Relaxed structures: amorphous Bi70Pb15Zr6Te9 oxide

A learned potential made each cell by melting and quenching, and DFT then relaxed it at 0 K.

A cell of the glass, with its volume free (Bi28O60Pb6Te4Zr2), relaxed in r2SCAN+rVV10:
100
Lattice="12.5067 0 0 0 12.5067 0 0 0 12.5067" pbc="T T T"
O 10.04 5.579 0.146
Bi 10.442 12.301 0.121
Bi 0.653 5.609 0.196
O 5.958 1.089 0.361
Bi 5.758 8.401 0.385
Pb 10.455 3.255 0.825
Bi 4.051 5.347 0.837
Bi 6.742 11.564 0.766
O 0.13 11.781 0.803
O 8.931 10.42 0.867
O 8.04 3.062 1.002
Bi 8.146 5.837 1.163
O 11.483 9.089 1.294
O 3.476 1.94 1.531
O 0.514 4.065 1.678
O 2.418 6.431 1.762
Bi 1.132 1.665 1.995
O 5.787 6.898 1.967
O 9.139 7.61 2.254
Pb 3.336 10.486 2.308
O 5.205 11.564 2.296
Bi 11.22 7.176 2.425
O 7.713 12.425 2.438
Pb 6.945 2.043 2.637
Bi 0.04 10.545 2.598
O 10.488 4.66 2.837
O 11.597 1.938 2.96
Bi 9.203 9.91 3.047
O 6.816 9.561 3.111
O 10.781 11.616 3.071
O 1.606 12.417 3.229
Zr 12.369 4.027 3.648
O 4.062 8.57 3.688
O 1.501 2.736 3.851
Pb 2.438 6.617 3.971
Bi 5.987 7.804 3.987
O 11.057 8.676 3.965
O 8.777 2.171 4.084
O 0.287 5.911 4.135
Bi 6.249 11.323 4.293
Bi 10.652 0.84 4.522
O 1.483 8.791 4.5
O 3.757 11.205 4.49
Bi 9.144 4.165 4.568
Bi 2.325 0.607 5.086
O 8.459 11.064 5.104
O 11.04 3.541 5.287
O 5.776 9.452 5.657
Bi 3.078 9.604 5.67
O 0.307 0.868 5.785
Pb 12.051 8.526 5.867
O 11.237 10.72 6.334
O 1.85 11.326 6.359
O 8.159 4.342 6.724
O 9.497 8.517 6.714
Zr 9.237 10.45 6.805
Bi 12.255 2.896 7.214
O 10.881 1.255 7.282
O 6.925 7.024 7.319
Bi 8.954 6.448 7.383
Bi 6.622 3.259 7.64
Bi 0.058 11.997 7.559
Bi 5.917 8.829 7.681
O 7.419 10.207 7.895
O 7.717 1.822 8.608
O 10.824 3.616 8.639
O 9.371 11.653 8.604
O 0.837 1.624 8.678
O 1.108 6.827 9.056
Te 12.115 7.921 9.235
O 0.302 9.66 9.205
Bi 9.834 1.661 9.254
O 6.523 4.36 9.406
O 8.804 6.476 9.512
Te 7.904 11.328 9.795
Pb 3.184 6.729 10.042
Bi 6.785 6.376 10.221
Bi 10.629 5.004 10.429
O 5.519 9.254 10.498
O 8.429 9.677 10.46
Te 3.979 10.358 10.465
O 1.485 11.938 10.533
Bi 0.932 1.489 10.759
O 2.779 8.944 10.798
O 9.361 3.37 10.901
O 11.437 1.029 11.082
O 11.941 7.814 11.093
O 8.607 12.483 11.214
Bi 7.238 2.986 11.389
O 10.954 10.653 11.357
O 12.3 4.05 11.453
Bi 0.599 10.275 11.529
O 2.536 5.29 11.73
O 4.772 3.27 11.9
O 7.069 5.062 11.868
O 4.68 6.857 11.96
Bi 9.764 8.883 12.064
O 4.174 11.056 12.179
O 7.588 7.54 12.274
Te 4.182 1.567 12.364

A cell of the glass, with its volume free (Bi28O60Pb6Te3Zr3), relaxed in r2SCAN+rVV10:
100
Lattice="12.131 0 0 0 12.131 0 0 0 12.131" pbc="T T T"
O 9.616 2.181 0.007
O 4.111 6.859 0.025
O 1.502 6.075 0.112
Bi 8.991 4.474 0.289
Bi 5.994 10.876 0.627
Bi 11.571 10.898 0.659
O 6.484 5.145 0.868
O 4.331 0.375 1.034
O 7.423 0.214 1.092
Pb 9.152 7.931 1.182
O 10.947 6.563 1.342
O 12.093 0.827 1.387
Bi 1.931 3.979 1.48
O 11.761 3.52 1.578
Zr 5.153 6.505 1.693
Bi 1.935 8.126 1.911
Bi 5.921 3.349 2.025
Bi 2.476 11.739 1.999
Bi 9.014 1.139 2.057
O 3.942 4.702 2.137
O 5.961 8.267 2.204
O 0.653 10.052 2.234
O 8.055 3.02 2.3
O 3.413 9.774 2.295
O 10.212 10.794 2.484
O 1.955 2.252 2.953
O 3.577 7.212 3.091
Bi 12.004 1.876 3.203
O 1.481 5.112 3.185
Pb 11.49 5.714 3.417
O 6.047 10.823 3.37
O 5.837 5.528 3.532
O 0.624 7.746 3.617
Bi 8.267 10.203 3.592
Bi 4.835 9.071 3.863
O 8.231 0.19 4.036
Bi 5.845 0.715 4.1
Bi 11.875 10.241 4.225
O 0.569 0.048 4.273
Bi 3.816 5.099 4.321
O 3.789 0.153 4.501
O 4.431 3.011 4.557
Bi 7.354 6.193 5.044
O 6.975 8.255 4.958
Bi 2.739 1.868 5.176
O 1.698 9.645 5.248
Bi 1.709 7.534 5.492
O 8.763 10.093 5.687
O 12.034 6.461 5.927
O 5.569 5.881 6.149
O 6.315 0.452 6.168
Bi 8.382 0.129 6.622
O 8.422 7.023 6.919
Pb 1.945 11.382 6.874
O 1.801 4.576 7.017
Zr 7.655 8.916 6.995
O 3.733 2.025 7.212
Pb 5.853 2.886 7.21
O 12.002 10.617 7.169
O 5.688 8.93 7.352
O 1.048 7.947 7.736
Te 11.004 2.178 7.824
O 10.998 4.079 7.834
Zr 0.207 5.64 7.767
Bi 4.688 6.739 7.862
O 0.696 1.846 7.972
O 8.13 1.894 8.017
Te 11.583 8.984 8.043
O 7.755 10.761 8.071
Bi 2.584 3.313 8.529
O 4.395 4.626 8.487
Bi 5.242 10.723 8.687
O 10.901 6.791 8.848
O 3.014 10.662 8.8
Bi 8.823 6.165 8.922
O 6.343 6.435 9.121
O 8.223 8.335 9.244
O 5.768 2.388 9.534
O 10.473 1.846 9.592
O 1.225 5.44 9.597
O 12.121 9.512 9.748
Bi 7.99 1.728 10.12
O 5.099 9.163 10.12
Pb 9.273 10.166 10.289
Pb 2.235 9.515 10.511
O 7.965 3.846 10.567
Bi 5.687 4.352 10.567
Te 2.732 6.077 10.794
Bi 6.632 7.913 10.841
O 5.701 11.888 10.78
O 3.326 4.32 11.12
Bi 4.298 1.277 11.187
O 10.838 4.531 11.187
O 9.006 6.568 11.335
Bi 11.435 6.672 11.327
Bi 11.632 2.569 11.688
O 7.654 9.699 11.715
O 10.513 8.935 11.962
O 5.603 2.674 12.095
O 1.726 11.066 12.115

A cell of the glass, with its volume free (Bi28O60Pb6Te4Zr2), relaxed in r2SCAN+rVV10:
100
Lattice="12.1856 0 0 0 12.1856 0 0 0 12.1856" pbc="T T T"
O 0.289 4.038 0.003
O 9.285 8.776 0.221
O 9.272 11.856 0.234
Bi 2.442 4.409 0.447
Bi 10.99 10.378 0.37
O 6.496 0.865 0.522
Bi 5.118 9.616 0.534
Bi 2.082 7.911 0.616
Te 12.015 2.268 0.671
O 5.581 5.184 0.722
Te 11.349 6.375 0.786
O 4.359 2.548 1.283
Zr 6.303 3.132 1.281
O 7.123 9.995 1.318
Pb 2.169 12.125 1.412
O 12.048 0.005 1.498
O 7.778 6.594 1.528
O 1.731 2.297 1.639
O 0.826 6.065 1.62
O 4.318 7.99 1.59
O 8.113 2.255 1.881
O 10.78 7.481 2.247
Bi 8.662 8.526 2.195
O 11.287 2.62 2.398
Pb 9.407 3.992 2.444
O 4.902 11.075 2.398
Bi 6.811 12.043 2.362
O 3.402 5.351 2.642
Bi 5.314 6.253 2.612
O 10.185 10.235 2.643
Bi 10.446 0.217 3.049
O 6.356 4.128 3.088
Bi 3.507 2.527 3.246
Pb 12.136 9.102 3.61
O 2.652 0.536 3.714
O 5.405 1.303 3.65
O 11.919 11.579 4.417
O 8.912 3.605 4.589
Bi 4.337 11.74 4.601
Bi 2.328 5.329 4.659
O 1 7.113 4.856
Bi 6.781 3.31 5.006
O 9.207 0.645 5.088
O 10.658 8.374 5.147
O 4.345 4.187 5.409
O 3.633 6.83 5.431
Bi 8.023 7.333 5.443
Bi 1.013 0.553 5.74
Bi 11.356 6.452 5.708
O 6.883 5.302 5.817
Bi 10.161 2.329 5.984
O 8.031 9.375 6.113
Bi 9.824 10.689 6.054
O 2.267 11.109 6.175
O 4.098 1.1 6.254
O 6.127 7.748 6.346
Bi 5.006 5.885 6.747
O 1.572 4.429 6.791
Pb 2.295 8.357 6.943
O 11.371 0.475 7.039
O 5.679 11.066 6.987
O 9.168 6.798 7.226
O 8.655 2.526 7.401
Pb 3.613 3.006 7.471
O 0.067 7.035 7.561
O 10.765 4.585 7.829
Bi 6.489 9.333 7.807
O 8.719 11.475 7.841
O 11.008 10.079 7.861
Bi 3.757 11.862 7.858
Bi 7.316 0.928 8.018
O 2.089 1.363 8.069
Te 9.118 5.233 8.417
O 2.688 6.536 8.43
O 4.407 8.678 8.382
Bi 0.93 5.305 8.572
O 4.962 1.232 8.987
Bi 10.603 11.943 8.999
Bi 11.117 8.433 9.263
O 1.039 8.982 9.379
O 9.61 6.204 9.911
O 0.559 11.723 9.927
O 8.065 0.969 10.008
Bi 1.256 1.713 9.982
Bi 4.126 7.156 9.963
Te 1.974 10.376 10.256
O 10.265 10.167 10.389
O 2.894 3.263 10.547
Bi 4.518 1.845 10.979
O 2.774 0.578 11.074
O 3.268 8.767 11.063
Pb 8.02 10.251 11.193
O 6.176 8.056 11.448
O 2.528 6.299 11.472
O 7.258 3.335 11.733
Bi 7.186 6.183 11.766
Zr 8.443 1.575 11.888
O 12.069 7.727 11.858
O 1.328 10.16 12.004
O 10.195 2.511 12.082

A cell of the glass, with its volume free (Bi28O60Pb6Te3Zr3), relaxed in r2SCAN+rVV10:
100
Lattice="12.0446 0 0 0 12.0446 0 0 0 12.0446" pbc="T T T"
O 11.331 1.518 0.198
Bi 5.005 9.437 0.395
O 1.343 6.301 0.517
Pb 9.475 8.792 0.648
Bi 1.478 10.671 0.619
O 9.07 3.359 0.678
O 4.636 6.047 1.012
O 11.676 8.305 1.04
Bi 7.28 2.344 1.099
O 6.881 10.221 1.106
O 1.955 0.748 1.213
Zr 11.064 3.478 1.198
Bi 2.911 4.452 1.231
Bi 10.054 0.078 1.324
O 3.695 10.775 1.399
Bi 4.046 0.987 1.628
O 1.071 3.086 1.633
O 10.737 5.426 1.684
Bi 8.509 5.594 1.907
O 2.193 8.598 1.927
Te 0.868 7.282 2.078
O 6.854 4.036 2.426
O 9.363 10.16 2.408
O 11.764 11.707 2.474
O 5.129 8.648 2.571
O 3.84 3.027 2.711
O 8.021 7.562 2.748
O 10.884 2.461 3.032
O 2.663 5.763 3.015
Bi 0.831 1.495 3.14
Bi 7.267 9.578 3.127
O 7.855 1.63 3.165
Bi 4.799 6.507 3.286
O 3.357 0.538 3.585
Bi 3.47 9.838 3.696
O 8.86 5.035 3.916
Pb 11.166 9.379 4.033
Zr 7.326 3.356 4.348
O 5.416 10.797 4.367
Pb 9.274 0.639 4.603
O 3.684 7.789 4.607
Bi 3.785 2.364 4.783
O 1.322 3.365 4.897
O 5.848 2.263 5.102
O 4.026 4.774 5.24
Bi 2.031 5.34 5.248
O 1.354 9.33 5.171
Bi 10.602 3.998 5.285
O 8.949 2.705 5.442
Bi 8.234 6.853 5.421
O 9.813 8.384 5.496
O 6.804 4.903 5.691
O 7.656 11.178 5.702
O 11.29 10.816 5.841
O 3.334 10.658 6.249
Te 1.21 10.911 6.198
Te 5.803 11.156 6.173
O 9.535 5.498 6.587
O 5.673 9.289 6.633
Bi 3.435 8.383 6.797
O 11.234 2.902 7.085
Bi 1.146 2.3 7.184
Bi 5.39 4.818 7.225
O 5.104 6.9 7.192
Bi 9.204 9.879 7.203
O 2.066 4.225 7.374
O 8.127 7.898 7.434
O 1.103 10.101 7.91
Bi 0.004 7.619 8.054
O 2.164 6.883 8.318
O 8.461 3.089 8.535
Bi 6.348 8.192 8.521
O 7.236 10.406 8.549
Bi 8.962 5.115 8.643
O 6.89 5.591 8.742
O 11.704 5.647 8.947
O 10.37 8.946 8.897
O 9.998 11.903 8.918
O 3.995 8.994 8.953
O 1.22 2.544 9.397
Bi 1.619 4.778 9.404
Pb 3.529 11.187 9.477
Bi 9.695 1.841 9.728
Bi 11.527 10.607 9.806
Pb 4.761 2.715 10.122
O 4.207 4.965 10.141
O 0.604 8.16 10.082
Bi 2.728 7.782 10.294
Bi 7.543 11.04 10.567
O 7.916 1.088 10.673
O 1.286 0.04 10.804
O 5.417 11.134 10.928
O 2.766 9.819 11.101
Bi 5.811 5.676 11.291
Pb 11.327 6.256 11.343
O 0.03 3.959 11.45
Zr 1.176 1.945 11.462
O 3.202 2.45 11.677
O 6.106 3.633 11.665
O 10.43 10.677 11.811

A cell of the glass, with its volume free (Bi28O60Pb6Te4Zr2), relaxed in r2SCAN+rVV10:
100
Lattice="12.1234 0 0 0 12.1234 0 0 0 12.1234" pbc="T T T"
Te 6.991 0.957 0.021
O 1.703 2.193 0.195
Zr 11.716 2.625 0.231
O 7.93 9.596 0.318
O 11.886 4.679 0.601
O 6.895 6.061 0.551
Bi 8.466 7.528 0.584
O 3.836 0.229 0.774
O 4.248 5.583 0.808
Pb 10.088 11.943 1.045
O 6.102 2.472 1.149
Bi 2.013 11.505 1.261
O 1.642 6.749 1.418
Bi 5.893 9.734 1.404
O 8.212 1.103 1.522
Bi 2.365 4.697 1.502
O 4.424 8.07 1.814
O 11.032 1.818 1.92
Bi 11.665 6.877 1.912
Pb 4.119 2.004 2.138
O 7.076 8.078 2.322
Pb 7.965 3.22 2.37
Bi 5.606 6.373 2.419
O 0.439 8.779 2.777
O 3.036 10.253 2.753
Bi 2.594 8.117 3.211
O 1.213 3.638 3.4
O 3.175 5.374 3.42
O 4.637 0.518 3.635
O 9.939 7.845 3.592
Bi 11.434 10.477 3.945
O 0.88 12.012 3.869
O 6.81 2.679 4.08
Pb 11.769 1.85 4.164
O 5.243 7.204 4.615
Bi 6.587 0.623 4.736
Bi 3.341 11.215 4.679
Bi 8.203 8.043 4.78
Te 2.058 4.468 4.886
O 5.303 10.302 4.907
O 8.825 10.346 5.053
O 3.589 3.411 5.224
O 7.727 5.843 5.25
Bi 11.579 7.348 5.245
Bi 5.714 4.886 5.35
O 2.911 8.956 5.406
O 11.99 9.367 5.67
O 10.848 12.017 5.724
O 0.973 3.099 5.931
Bi 4.885 8.608 6.102
O 9.754 7.508 6.262
O 5.473 1.14 6.424
O 8.229 0.604 6.572
Te 9.352 11.252 6.606
O 7.027 3.767 6.722
Bi 8.96 4.582 6.652
Bi 3.473 1.784 6.846
O 4.718 5.714 7.138
O 12.065 6.802 7.328
Bi 0.834 11.583 7.585
O 2.936 11.729 7.859
Bi 0.23 3.477 7.972
Bi 1.803 7.875 8.097
O 7.655 8.877 8.108
O 8.625 6 8.211
O 0.311 1.37 8.326
O 4.601 2.816 8.289
Bi 6.808 2.418 8.391
O 2.303 3.441 8.389
O 9.006 3.278 8.509
Bi 10.278 7.52 8.515
Zr 4.04 4.827 8.789
Bi 6.799 7.043 8.809
O 2.346 6.083 8.975
O 6.202 4.396 9.32
O 3.446 8.827 9.449
O 1.102 10.82 9.572
O 10.895 5.654 9.679
Pb 10.121 0.994 9.802
O 0.423 8.107 9.757
O 10.119 9.914 9.936
Bi 3.287 10.842 10.021
Bi 7.994 9.926 10.174
O 0.612 3.362 10.345
O 4.829 6.218 10.288
Pb 8.978 4.505 10.387
Te 2.26 2.413 10.461
O 8.109 7.687 10.497
O 3.432 3.845 10.833
O 7.213 2.331 10.899
Bi 0.437 5.975 10.912
Bi 11.981 9.731 11.074
O 10.137 2.785 11.162
O 8.572 0.032 11.338
Bi 3.709 7.7 11.456
O 11.524 0.543 11.564
Bi 5.718 4.499 11.55
O 5.322 9.104 11.564
O 2.276 10.005 11.858
O 11.358 7.568 12.07

A cell of the glass, with its volume free (Bi28O60Pb6Te4Zr2), relaxed in r2SCAN+rVV10:
100
Lattice="12.3221 0 0 0 12.3221 0 0 0 12.3221" pbc="T T T"
O 8.952 0.794 0.042
Bi 6.491 1.962 0.03
O 9.512 3.589 0.016
O 4.829 6.052 0.235
Bi 2.665 6.306 0.719
Bi 8.271 8.188 0.675
O 4.454 2.036 0.757
Zr 11.497 6.892 0.866
O 8.154 5.734 1.039
O 11.95 8.951 1.138
O 8.835 10.179 1.247
O 11.591 11.627 1.365
Pb 0.478 1.163 1.742
O 11.451 5.007 1.734
Bi 6.137 5.572 1.949
Bi 9.579 4.004 2.087
O 2.467 4.17 2.143
O 9.832 7.717 2.099
Bi 9.061 0.524 2.233
O 10.717 1.989 2.175
O 7.693 2.278 2.237
O 6.689 7.778 2.214
O 0.85 6.82 2.272
O 3.716 7.497 2.482
Bi 10.49 9.828 2.594
Bi 3.693 2.455 2.693
Bi 5.083 9.086 2.788
Bi 1.661 8.69 3.036
O 5.303 3.66 3.255
Pb 0.809 4.899 3.395
O 5.683 0.802 3.654
O 0.76 1.092 3.875
O 7.8 4.846 4.217
Bi 6.98 2.581 4.337
O 12.304 9.344 4.365
O 3.293 9.648 4.354
O 9.068 1.437 4.472
O 8.614 10.654 4.552
O 1.763 7.334 4.844
O 5.761 8.698 4.783
Te 4.941 11.933 4.927
O 3.259 0.417 4.979
Bi 11.307 2.119 5.044
Bi 1.093 11.632 5.098
Te 9.035 5.767 5.313
Bi 7.766 9.011 5.489
O 11.245 12.282 5.515
O 10.144 4.354 5.859
Bi 0.207 8.02 6.109
Bi 3.639 8.457 6.054
Bi 9.081 12.257 6.198
O 5.692 0.413 6.452
O 0.762 2.606 6.541
O 1.688 9.328 6.843
O 8.142 6.007 6.91
O 10.335 1.856 7.037
O 7.103 10.233 7.042
O 7.696 2.503 7.146
Te 0.819 4.768 7.148
O 4.125 10.353 7.148
O 1.522 12.225 7.172
Bi 2.608 1.847 7.365
O 1.235 6.604 7.703
Bi 9.403 3.502 8.084
O 2.345 4.147 8.068
O 10.148 11.413 8.14
Zr 5.8 11.282 8.194
Te 6.314 2.265 8.516
Bi 2.488 10.666 8.529
Bi 11.558 0.624 8.553
O 12.019 4.417 8.63
Pb 6.802 7.901 8.685
O 6.951 0.521 8.905
O 4.018 12.269 8.934
O 1.924 1.771 9.415
O 3.556 8.685 9.448
O 8.689 8.574 9.473
O 10.125 1.997 9.629
O 7.389 3.35 9.62
Pb 10.602 7.59 9.691
O 6.011 9.98 9.678
Bi 1.732 7.497 10.071
Pb 9.16 10.821 10.162
Pb 1.251 3.907 10.284
O 5.234 2.027 10.447
O 2.85 5.745 10.517
O 6.603 6.488 10.489
Bi 5.105 5.008 10.713
O 11.455 12.153 10.734
O 11.026 9.48 10.755
Bi 3.435 0.869 10.878
Bi 8.433 5.133 11.275
Bi 4.523 9.266 11.271
O 3.491 11.061 11.412
Bi 10.664 1.744 11.674
O 0.449 6.517 11.712
O 9.964 6.82 11.733
Bi 0.111 10.531 11.937
O 2.604 8.264 11.987
O 6.524 4.078 12.234
